Relaxed structures from a DFT study of the etch step CF4(g) → CF3 (on 1 Ir and 1 O) + F (on 1 Ir) (CF4 breaking its C-F bond) on bare IrO2(110)

They can include metastable forms and reference structures, such as a clean host or a free molecule. Learned potentials proposed many of the starting structures, and made any amorphous part.

A slab (36 Ir and 72 O atoms), relaxed in r2SCAN+rVV10 with the first 36 atoms held:
108
Lattice="11.395 0 0 -4.3741 10.5221 0 0 0 25" pbc="T T F"
O 0 0 6
O 8.767 1.754 6
O 6.139 3.507 6
O 3.511 5.261 6
O 0.882 7.015 6
O -1.746 8.768 6
O 2.398 0.747 7.21
Ir 4.383 0.877 7.21
Ir 10.081 0.877 7.21
O 6.369 1.006 7.21
O -0.23 2.501 7.21
Ir 1.755 2.631 7.21
Ir 7.453 2.631 7.21
O 3.741 2.76 7.21
O 8.537 4.255 7.21
Ir -0.873 4.384 7.21
Ir 4.825 4.384 7.21
O 1.113 4.513 7.21
O 5.908 6.008 7.21
Ir 2.196 6.138 7.21
Ir 7.894 6.138 7.21
O -1.516 6.267 7.21
O 3.28 7.762 7.21
Ir -0.432 7.891 7.21
Ir 5.266 7.891 7.21
O 7.251 8.021 7.21
O 0.652 9.516 7.21
Ir -3.06 9.645 7.21
Ir 2.638 9.645 7.21
O 4.623 9.774 7.21
O 0 0 8.419
O 8.767 1.754 8.419
O 6.139 3.507 8.419
O 3.511 5.261 8.419
O 0.882 7.015 8.419
O -1.746 8.768 8.419
O 4.239 0.661 9.123
O 1.61 2.414 9.123
O -1.017 4.168 9.123
O 7.749 5.921 9.123
O 5.122 7.676 9.123
O 2.493 9.429 9.123
O 6.737 1.558 10.271
Ir 3.024 1.686 10.339
O 4.108 3.311 10.27
Ir 0.396 3.44 10.339
O 1.481 5.065 10.271
Ir 9.163 5.193 10.339
O -1.148 6.818 10.271
Ir 6.535 6.947 10.339
O 7.619 8.572 10.271
Ir 3.907 8.701 10.339
O 4.991 10.326 10.271
Ir 1.278 10.455 10.339
O 1.94 0.061 10.449
Ir 8.721 1.684 10.368
O -0.688 1.814 10.448
Ir 6.092 3.438 10.368
O 8.078 3.568 10.449
Ir 3.464 5.192 10.368
O 5.45 5.322 10.448
Ir 0.836 6.946 10.368
O 2.822 7.075 10.448
Ir -1.792 8.699 10.368
O 0.194 8.829 10.449
Ir 6.975 10.453 10.368
O 4.442 0.965 11.556
O 1.814 2.718 11.557
O -0.815 4.472 11.556
O 7.952 6.225 11.556
O 5.324 7.979 11.556
O 2.696 9.734 11.557
O 8.662 1.598 12.319
O 6.034 3.351 12.319
O 3.406 5.105 12.319
O 0.778 6.858 12.319
O -1.851 8.612 12.319
O 6.916 10.365 12.319
O 2.287 0.583 13.515
Ir 4.269 0.707 13.455
Ir 9.967 0.708 13.549
O -0.34 2.337 13.512
Ir 1.641 2.461 13.456
Ir 7.339 2.462 13.55
O 8.427 4.091 13.514
Ir -0.987 4.214 13.456
Ir 4.711 4.215 13.55
O 5.798 5.845 13.515
Ir 2.083 5.969 13.55
Ir 7.779 5.968 13.455
O 3.17 7.598 13.514
Ir -0.545 7.722 13.549
Ir 5.152 7.721 13.456
O 0.542 9.352 13.511
Ir -3.173 9.476 13.55
Ir 2.523 9.475 13.456
O 6.256 0.838 13.596
O 3.628 2.592 13.597
O 1 4.345 13.596
O -1.629 6.099 13.597
O 7.139 7.853 13.596
O 4.51 9.606 13.596
O 8.67 1.609 14.711
O 6.042 3.363 14.711
O 3.413 5.116 14.711
O 0.785 6.87 14.711
O -1.843 8.623 14.711
O 6.923 10.377 14.711

A slab (1 C, 4 F, 36 Ir and 72 O atoms), relaxed in r2SCAN+rVV10 with the first 36 atoms held:
113
Lattice="11.395 0 0 -4.3741 10.5221 0 0 0 25" pbc="T T F"
O 0 0 6
O 8.767 1.754 6
O 6.139 3.507 6
O 3.511 5.261 6
O 0.882 7.015 6
O -1.746 8.768 6
O 2.398 0.747 7.21
Ir 4.383 0.877 7.21
Ir 10.081 0.877 7.21
O 6.369 1.006 7.21
O -0.23 2.501 7.21
Ir 1.755 2.631 7.21
Ir 7.453 2.631 7.21
O 3.741 2.76 7.21
O 8.537 4.255 7.21
Ir -0.873 4.384 7.21
Ir 4.825 4.384 7.21
O 1.113 4.513 7.21
O 5.908 6.008 7.21
Ir 2.196 6.138 7.21
Ir 7.894 6.138 7.21
O -1.516 6.267 7.21
O 3.28 7.762 7.21
Ir -0.432 7.891 7.21
Ir 5.266 7.891 7.21
O 7.251 8.021 7.21
O 0.652 9.516 7.21
Ir -3.06 9.645 7.21
Ir 2.638 9.645 7.21
O 4.623 9.774 7.21
O 0 0 8.419
O 8.767 1.754 8.419
O 6.139 3.507 8.419
O 3.511 5.261 8.419
O 0.882 7.015 8.419
O -1.746 8.768 8.419
O 4.242 0.661 9.122
O 1.617 2.427 9.125
O -1.016 4.169 9.125
O 7.758 5.933 9.124
O 5.121 7.677 9.122
O 2.494 9.429 9.123
O 6.738 1.56 10.273
Ir 3.029 1.686 10.338
O 4.11 3.313 10.276
Ir 0.397 3.441 10.343
O 1.478 5.065 10.281
Ir 9.162 5.196 10.341
O -1.147 6.817 10.279
Ir 6.534 6.95 10.339
O 7.62 8.574 10.274
Ir 3.907 8.703 10.339
O 4.992 10.328 10.272
Ir 1.281 10.456 10.339
O 1.942 0.062 10.443
Ir 8.722 1.687 10.366
O -0.687 1.814 10.436
Ir 6.093 3.44 10.368
O 8.077 3.571 10.439
Ir 3.465 5.193 10.37
O 5.451 5.324 10.446
Ir 0.837 6.946 10.369
O 2.823 7.077 10.449
Ir -1.791 8.7 10.369
O 0.195 8.83 10.447
Ir 6.976 10.454 10.366
O 4.445 0.966 11.555
O 1.818 2.708 11.557
O -0.862 4.412 11.568
O 7.951 6.232 11.555
O 5.325 7.982 11.556
O 2.7 9.739 11.557
O 8.662 1.602 12.317
O 6.038 3.358 12.321
O 3.414 5.114 12.321
O 0.783 6.867 12.32
O -1.846 8.619 12.32
O 6.921 10.367 12.317
Ir 1.648 2.472 13.45
O 2.296 0.592 13.511
Ir 4.277 0.718 13.456
Ir 9.975 0.719 13.542
O -0.333 2.34 13.453
Ir 7.348 2.474 13.549
O 8.428 4.103 13.5
Ir -0.974 4.228 13.467
O 5.806 5.856 13.517
Ir 2.095 5.986 13.548
Ir 7.788 5.979 13.455
O 3.18 7.612 13.52
Ir -0.536 7.737 13.55
Ir 5.16 7.733 13.459
O 0.551 9.364 13.516
Ir -3.165 9.487 13.55
Ir 2.532 9.488 13.459
O 6.264 0.851 13.599
O 3.635 2.603 13.605
Ir 4.719 4.227 13.553
O 1.014 4.359 13.581
O -1.621 6.114 13.596
O 7.147 7.863 13.6
O 4.52 9.619 13.599
O 8.684 1.623 14.711
O 6.053 3.376 14.715
O 3.418 5.127 14.717
O 0.795 6.887 14.714
O -1.832 8.64 14.715
O 6.933 10.397 14.71
F -1.017 4.047 15.769
F 0.662 2.674 16.092
C 0.036 3.728 16.601
F 0.837 4.748 16.674
F -0.475 3.427 17.763

A slab (1 C, 4 F, 36 Ir and 72 O atoms), relaxed in r2SCAN+rVV10 with the first 36 atoms held:
113
Lattice="11.395 0 0 -4.3741 10.5221 0 0 0 25" pbc="T T F"
O 0 0 6
O 8.767 1.754 6
O 6.139 3.507 6
O 3.511 5.261 6
O 0.882 7.015 6
O -1.746 8.768 6
O 2.398 0.747 7.21
Ir 4.383 0.877 7.21
Ir 10.081 0.877 7.21
O 6.369 1.006 7.21
O -0.23 2.501 7.21
Ir 1.755 2.631 7.21
Ir 7.453 2.631 7.21
O 3.741 2.76 7.21
O 8.537 4.255 7.21
Ir -0.873 4.384 7.21
Ir 4.825 4.384 7.21
O 1.113 4.513 7.21
O 5.908 6.008 7.21
Ir 2.196 6.138 7.21
Ir 7.894 6.138 7.21
O -1.516 6.267 7.21
O 3.28 7.762 7.21
Ir -0.432 7.891 7.21
Ir 5.266 7.891 7.21
O 7.251 8.021 7.21
O 0.652 9.516 7.21
Ir -3.06 9.645 7.21
Ir 2.638 9.645 7.21
O 4.623 9.774 7.21
O 0 0 8.419
O 8.767 1.754 8.419
O 6.139 3.507 8.419
O 3.511 5.261 8.419
O 0.882 7.015 8.419
O -1.746 8.768 8.419
O 4.24 0.662 9.123
O 1.612 2.414 9.122
O -1.012 4.181 9.125
O 7.751 5.923 9.125
O 5.132 7.686 9.124
O 2.493 9.43 9.122
O 6.738 1.559 10.273
Ir 3.026 1.687 10.339
O 4.11 3.313 10.273
Ir 0.398 3.44 10.338
O 1.482 5.066 10.274
Ir 9.164 5.195 10.342
O -1.15 6.819 10.278
Ir 6.536 6.949 10.342
O 7.62 8.571 10.278
Ir 3.906 8.703 10.338
O 4.991 10.328 10.274
Ir 1.279 10.456 10.339
O 1.941 0.062 10.448
Ir 8.722 1.686 10.367
O -0.687 1.816 10.446
Ir 6.094 3.44 10.366
O 8.081 3.569 10.44
Ir 3.465 5.193 10.367
O 5.449 5.324 10.44
Ir 0.837 6.946 10.369
O 2.823 7.077 10.446
Ir -1.792 8.7 10.368
O 0.195 8.831 10.448
Ir 6.975 10.454 10.369
O 4.446 0.97 11.556
O 1.814 2.718 11.555
O -0.809 4.473 11.554
O 7.911 6.163 11.572
O 5.324 7.985 11.554
O 2.696 9.733 11.555
O 8.666 1.6 12.319
O 6.036 3.354 12.317
O 3.407 5.109 12.319
O 0.783 6.863 12.32
O -1.847 8.616 12.318
O 6.919 10.372 12.32
O 2.294 0.59 13.516
Ir 4.275 0.714 13.457
O -0.335 2.342 13.519
Ir 1.646 2.467 13.457
Ir 7.344 2.468 13.547
O 8.436 4.089 13.49
Ir -0.98 4.218 13.452
Ir 4.716 4.222 13.547
O 5.794 5.852 13.491
Ir 7.787 5.977 13.474
O 3.174 7.605 13.519
Ir -0.537 7.731 13.546
Ir 5.154 7.729 13.452
O 0.547 9.359 13.516
Ir -3.168 9.486 13.546
Ir 2.528 9.482 13.457
Ir 9.972 0.714 13.552
O 6.262 0.845 13.595
O 3.633 2.599 13.595
O 1.004 4.351 13.601
Ir 2.088 5.975 13.551
O -1.617 6.105 13.584
O 7.141 7.865 13.586
O 4.514 9.612 13.601
O 8.675 1.621 14.714
O 6.042 3.363 14.71
O 3.423 5.125 14.713
O 0.788 6.877 14.714
O -1.836 8.634 14.71
O 6.93 10.382 14.714
F 7.612 5.715 15.723
F -1.951 6.487 16.621
F 7.644 7.692 16.646
C 8.146 6.492 16.748
F 7.778 5.919 17.866

A slab (1 C, 4 F, 36 Ir and 72 O atoms), relaxed in r2SCAN+rVV10 with the first 36 atoms held:
113
Lattice="11.395 0 0 -4.3741 10.5221 0 0 0 25" pbc="T T F"
O 0 0 6
O 8.767 1.754 6
O 6.139 3.507 6
O 3.511 5.261 6
O 0.882 7.015 6
O -1.746 8.768 6
O 2.398 0.747 7.21
Ir 4.383 0.877 7.21
Ir 10.081 0.877 7.21
O 6.369 1.006 7.21
O -0.23 2.501 7.21
Ir 1.755 2.631 7.21
Ir 7.453 2.631 7.21
O 3.741 2.76 7.21
O 8.537 4.255 7.21
Ir -0.873 4.384 7.21
Ir 4.825 4.384 7.21
O 1.113 4.513 7.21
O 5.908 6.008 7.21
Ir 2.196 6.138 7.21
Ir 7.894 6.138 7.21
O -1.516 6.267 7.21
O 3.28 7.762 7.21
Ir -0.432 7.891 7.21
Ir 5.266 7.891 7.21
O 7.251 8.021 7.21
O 0.652 9.516 7.21
Ir -3.06 9.645 7.21
Ir 2.638 9.645 7.21
O 4.623 9.774 7.21
O 0 0 8.419
O 8.767 1.754 8.419
O 6.139 3.507 8.419
O 3.511 5.261 8.419
O 0.882 7.015 8.419
O -1.746 8.768 8.419
O 4.241 0.663 9.123
O 1.614 2.416 9.122
O -1.011 4.182 9.125
O 7.751 5.923 9.125
O 5.131 7.687 9.124
O 2.493 9.432 9.122
O 6.738 1.56 10.273
Ir 3.027 1.688 10.339
O 4.11 3.314 10.274
Ir 0.401 3.441 10.338
O 1.483 5.067 10.276
Ir 9.164 5.195 10.342
O -1.149 6.82 10.281
Ir 6.535 6.95 10.341
O 7.621 8.572 10.279
Ir 3.906 8.705 10.339
O 4.992 10.329 10.275
Ir 1.28 10.457 10.339
O 1.942 0.063 10.447
Ir 8.723 1.687 10.366
O -0.686 1.817 10.443
Ir 6.094 3.441 10.366
O 8.081 3.569 10.436
Ir 3.465 5.195 10.368
O 5.45 5.325 10.439
Ir 0.837 6.948 10.37
O 2.823 7.079 10.446
Ir -1.791 8.701 10.369
O 0.195 8.832 10.448
Ir 6.976 10.455 10.369
O 4.446 0.97 11.557
O 1.817 2.72 11.555
O -0.809 4.465 11.556
O 7.906 6.166 11.568
O 5.323 7.986 11.555
O 2.697 9.735 11.556
O 8.668 1.601 12.317
O 6.035 3.357 12.317
O 3.41 5.114 12.321
O 0.786 6.869 12.322
O -1.844 8.622 12.32
O 6.922 10.375 12.32
O 2.298 0.598 13.516
Ir 4.279 0.721 13.459
O -0.331 2.348 13.512
Ir 1.649 2.474 13.457
Ir 7.348 2.474 13.543
O 8.435 4.095 13.455
Ir -0.979 4.227 13.45
Ir 4.72 4.229 13.549
O 5.8 5.858 13.499
Ir 7.794 5.983 13.468
O 3.179 7.611 13.519
Ir -0.532 7.741 13.549
Ir 5.16 7.734 13.454
O 0.552 9.368 13.521
Ir -3.163 9.493 13.55
Ir 2.533 9.489 13.459
Ir 9.976 0.72 13.55
O 6.267 0.852 13.6
O 3.637 2.607 13.599
O 1.008 4.358 13.604
Ir 2.092 5.982 13.553
O -1.614 6.114 13.582
O 7.147 7.87 13.595
O 4.52 9.618 13.601
O 8.679 1.629 14.711
O 6.056 3.377 14.711
O 3.425 5.131 14.716
O 0.791 6.882 14.717
O -1.832 8.642 14.714
O 6.935 10.393 14.715
F 7.727 5.819 15.764
F 9.389 4.435 16.118
C 8.772 5.5 16.609
F -1.813 6.514 16.673
F 8.248 5.222 17.771
